Relaxed crystal structures

MoBO4 (I41/amd), relaxed in r2SCAN+U:
{"group": "I4_1/amd", "origin": 2, "cell": {"a": 6.294, "c": 5.368}, "sites": [["Mo", "4a", 0, 0.75, 0.125], ["B", "4b", 0, 0.25, 0.375], ["O", "16h", 0, 0.0774, 0.1931]]}

MoBO4 (I41/amd), relaxed in r2SCANh:
{"group": "I4_1/amd", "origin": 2, "cell": {"a": 6.264, "c": 5.347}, "sites": [["Mo", "4a", 0, 0.75, 0.125], ["B", "4b", 0, 0.25, 0.375], ["O", "16h", 0, 0.0771, 0.1928]]}

MoSiO4 (Cc), relaxed in r2SCAN+U:
{"group": "Cc", "cell": {"a": 5.987, "b": 9.221, "c": 5.367, "beta": 121.41}, "sites": [["Mo", "4a", 0, 0.1175, 0], ["Si", "4a", 0.0236, 0.3694, 0.5183], ["O", "4a", 0.1232, 0.2814, 0.3279], ["O", "4a", 0.2547, 0.0342, 0.857], ["O", "4a", 0.2936, 0.4673, 0.6777], ["O", "4a", 0.4974, 0.2243, 0.2503]]}

MoSiO4 (I41/amd), no spin, relaxed in r2SCAN+U:
{"group": "I4_1/amd", "origin": 2, "cell": {"a": 6.596, "c": 5.797}, "sites": [["Mo", "4a", 0, 0.75, 0.125], ["Si", "4b", 0, 0.25, 0.375], ["O", "16h", 0, 0.0729, 0.1828]]}

TaMo2B3O12 (I41/amd), relaxed in r2SCAN+U:
{"group": "I4_1/amd", "origin": 2, "cell": {"a": 6.274, "c": 16.204}, "sites": [["Ta", "4a", 0, 0.75, 0.125], ["Mo", "8e", 0, 0.25, 0.2095], ["B", "4b", 0, 0.25, 0.375], ["B", "8e", 0, 0.25, 0.0423], ["O", "16h", 0, 0.0753, 0.1028], ["O", "16h", 0, 0.0763, 0.4352], ["O", "16h", 0, 0.0755, 0.767]]}

Mo2Si2O7 (P-31m), relaxed in r2SCAN+U:
{"group": "P-31m", "cell": {"a": 5.006, "c": 6.745}, "sites": [["Mo", "2c", "1/3", "2/3", 0], ["Si", "2e", 0, 0, 0.2629], ["O", "1b", 0, 0, 0.5], ["O", "6k", 0.3082, 0, 0.1809]]}

Mo2Si2O7 (P-31m), relaxed in r2SCANh:
{"group": "P-31m", "cell": {"a": 4.828, "c": 6.921}, "sites": [["Mo", "2c", "1/3", "2/3", 0], ["Si", "2e", 0, 0, 0.2696], ["O", "1b", 0, 0, 0.5], ["O", "6k", 0.3143, 0, 0.185]]}
